Relaxed structures from a DFT study of an O vacancy near the interface of amorphous HfO2 on amorphous In3GaZn2O8

They can include metastable forms and reference structures, such as a clean host or a free molecule. Learned potentials proposed many of the starting structures, and made any amorphous part.

A reaction's end (Ga10H2Hf40In30O159Zn20), relaxed in HSE06:
261
Lattice="11 0 0 0 11 0 0 0 26.6804" pbc="T T T"
O 4.354 5.792 0.331
In 1.738 9.255 0.26
O 5.065 0.039 0.53
Ga 0.845 4.096 0.749
O 3.492 8.294 0.725
In 9.641 1.842 0.941
O 10.527 5.414 0.913
Zn 5.1 1.898 1.106
O 0.421 7.803 1.117
O 7.044 5.317 1.428
Zn 6.918 7.404 1.423
O 7.443 9.689 1.472
O 8.87 7.37 1.554
In 9.629 9.411 1.786
In 1.922 0.958 1.933
O 0.625 2.608 1.906
O 0.719 10.23 1.887
O 1.959 5.085 1.961
In 4.88 9.528 1.96
In 3.682 6.54 2.118
Zn 7.238 0.417 2.34
In 8.916 5.293 2.345
O 3.583 2.169 2.426
Ga 0.753 6.478 2.396
O 9.259 0.426 2.467
O 6.463 2.298 2.515
Zn 5.962 4.149 2.467
O 9.194 3.227 2.737
O 5.402 7.637 2.763
O 3.137 10.423 2.91
Zn 3.048 3.831 3.267
O 2.131 7.376 3.274
O 4.622 5.053 3.456
O 10.509 6 3.646
O 5.789 10.706 3.562
In 1.546 9.275 3.676
Zn 4.24 0.857 3.829
O 10.278 9.12 3.876
Zn 7.807 2.476 3.955
In 0.038 3.345 3.964
O 7.91 5.648 4.229
O 0.698 1.275 4.283
In 9.956 0.142 4.502
O 1.858 4.026 4.741
In 5.801 6.606 4.678
In 9.266 7.407 4.671
O 7.316 8.125 4.842
O 8.022 0.702 4.912
In 6.67 9.949 5.342
O 3.487 1.332 5.485
O 9.824 3.677 5.584
O 3.843 6.952 5.648
O 7.079 3.127 5.651
O 1.873 9.376 5.728
Ga 8.102 4.684 5.844
In 1.56 1.062 6.232
In 2.611 5.316 6.175
O 4.77 9.733 6.315
O 6.345 5.537 6.368
O 10.642 0.042 6.507
O 9.962 7.915 6.545
Ga 3.373 8.513 6.491
Zn 5.501 3.639 6.839
Ga 4.296 0.437 6.885
In 7.62 1.458 6.916
Zn 0.326 9.197 6.941
O 7.463 10.415 7.216
O 5.578 1.608 7.39
O 3.796 4.263 7.448
O 8.905 5.332 7.401
O 1.032 5.59 7.452
In 10.654 3.972 7.559
O 2.805 0.286 7.916
O 0.881 2.22 7.872
Ga 9.11 7.085 7.915
O 9.1 2.351 7.986
O 2.851 8.138 8.223
Zn 6.443 6.018 8.258
In 10.301 0.647 8.536
O 7.465 7.651 8.464
O 6.276 4.046 8.735
O 0.546 9.864 8.805
Zn 1.53 6.759 8.939
In 7.075 9.589 9.088
Zn 5.467 1.348 9.41
Zn 2.129 1.924 9.352
O 10.331 7.187 9.357
In 4.271 4.447 9.491
In 2.726 9.806 9.517
In 8.073 3.438 9.602
O 5.162 10.398 9.623
O 7.338 1.373 9.702
O 10.268 4.127 9.679
O 9.048 10.029 9.759
O 3.987 2.439 9.889
O 5.244 6.348 9.928
O 8.123 5.516 10.226
O 2.617 5.62 10.22
Ga 10.635 8.952 10.16
O 10.381 1.214 10.513
Ga 9.912 5.758 10.51
O 2.294 0.427 10.729
O 1.376 8.055 10.673
O 1.625 2.905 11.182
In 6.881 6.809 11.229
In 3.688 7.153 11.157
O 6.706 8.894 11.232
In 8.482 0.709 11.252
H 9.021 7.667 11.43
O 3.639 9.14 11.459
In 10.598 3.024 11.619
Ga 5.253 10.059 11.572
O 8.492 2.943 11.699
Zn 0.733 0.372 11.834
In 3.555 1.869 11.92
O 10.738 9.639 11.988
O 3.975 4.014 12.147
In 1.985 4.733 12.073
O 10.796 5.267 12.071
O 5.435 0.855 12.225
H 7.673 5.935 12.697
O 5.187 6.721 12.678
In 1.181 8.268 12.78
In 8.907 8.777 12.875
Zn 7.947 4.289 12.981
O 8.021 10.77 12.983
O 10.746 1.452 13.141
O 2.424 6.535 13.158
Ga 4.877 5.014 13.345
O 2.558 0.975 13.54
O 5.16 9.843 13.671
O 6.278 3.964 13.846
O 10.521 7.466 13.773
O 1.1 3.875 13.873
Zn 5.796 8.028 14.043
Hf 6.312 0.41 14.233
Hf 10.905 5.575 14.316
O 7.668 8.042 14.294
Zn 3.312 10.342 14.311
O 9.221 4.477 14.423
O 2.177 8.743 14.577
Zn 9.741 0.655 14.701
Hf 1.124 1.989 14.68
O 5.161 1.895 15.141
O 4.239 5.269 15.068
Hf 3.05 6.984 15.322
O 8.022 0.459 15.399
O 0.457 10.908 15.371
Zn 8.281 6.816 15.582
O 10.403 2.367 15.689
O 4.803 7.963 15.719
Hf 5.782 3.892 15.831
O 1.412 5.867 15.757
O 2.406 2.342 16.211
O 9.956 5.959 16.206
O 5.818 10.739 16.199
O 3.074 10.674 16.281
O 7.448 2.816 16.43
Hf 9.247 3.842 16.427
O 6.933 5.469 16.355
Hf 1.32 9.722 16.698
Hf 4.294 1.164 16.862
O 7.601 7.925 17.131
O 2.345 7.8 17.17
Hf 5.776 8.922 17.21
Hf 7.762 0.925 17.331
O 4.566 3.382 17.357
O 10.73 8.281 17.4
O 0.126 4.122 17.568
Hf 0.597 6.402 17.59
O 9.449 10.699 17.686
Hf 2.024 3.319 17.887
O 8.643 4.686 18.2
O 5.915 1.275 18.33
O 9.224 2.097 18.256
Hf 7.092 6.025 18.336
Hf 9.009 8.826 18.385
O 5.28 7.404 18.465
O 4.473 9.914 18.54
O 7.197 10.043 18.538
O 1.258 10.68 18.485
O 3.329 1.869 18.681
O 2.158 5.196 18.686
O 0.878 2.167 19.119
Hf 10.47 0.594 19.234
O 5.969 4.791 19.268
Hf 5.213 2.997 19.449
Hf 10.056 3.702 19.425
O 10.694 5.911 19.495
O 8.335 7.193 19.523
Hf 3.664 8.18 19.487
O 1.556 7.77 19.793
O 10.004 9.507 20.025
Hf 5.884 10.727 20.038
Hf 2.475 0.701 20.115
O 6.808 2.443 20.511
Hf 1.539 5.808 20.616
O 4.498 1.058 20.737
O 9.818 1.977 20.706
O 8.706 4.52 20.716
O 3.648 6.542 20.664
O 2.716 9.766 20.797
O 5.053 9.039 20.925
O 0.616 0.22 21.011
O 0.473 4.026 21.034
Hf 9.312 6.354 21.142
O 4.304 3.707 21.161
Hf 0.707 9.101 21.209
O 7.298 10.64 21.399
O 2.29 1.958 21.73
O 0.117 7.006 21.877
Hf 7.49 3.496 21.984
Hf 0.303 2.181 22.084
O 8.06 7.623 22.11
Hf 4.398 5.506 22.253
O 6.419 5.223 22.388
O 2.258 5.649 22.528
Hf 3.895 9.172 22.64
Hf 4.152 2.17 22.661
Hf 8.218 9.536 22.672
O 1.966 8.584 22.847
O 10.234 9.415 22.811
O 4.213 0.065 23.137
O 8.871 5.373 23.071
O 6.197 2.378 23.258
O 8.902 2.634 23.271
O 4.794 7.396 23.282
O 4.039 4.063 23.648
O 0.601 0.702 23.723
O 0.428 3.275 23.821
Hf 7.284 6.597 23.803
Hf 1.36 6.874 23.819
O 8.629 10.93 24.246
O 7.295 8.658 24.271
O 3.215 1.848 24.57
Hf 9.722 4.237 24.554
Hf 7.546 1.718 24.667
Hf 10.524 10.269 24.694
O 6.15 0.21 24.939
O 10.948 5.928 24.909
O 3.76 9.231 24.865
O 5.772 5.823 25.003
O 2.825 6.326 25.044
O 0.599 8.525 25.247
Hf 4.143 0.15 25.279
Hf 1.176 1.925 25.258
O 8.044 3.523 25.48
O 8.44 6.255 25.477
Hf 3.86 4.356 25.614
Hf 4.506 7.411 25.599
Hf 7.31 9.919 26.082
O 10.86 0.596 26.194
O 10.603 3.146 26.209
O 9.312 9.173 26.216
O 2.171 3.534 26.277
Zn 6.767 4.697 26.309
O 5.279 3.2 26.397
Hf 10.047 7.133 26.36
O 2.392 0.314 26.508
O 7.965 0.983 26.617
O 6.059 8.324 26.563
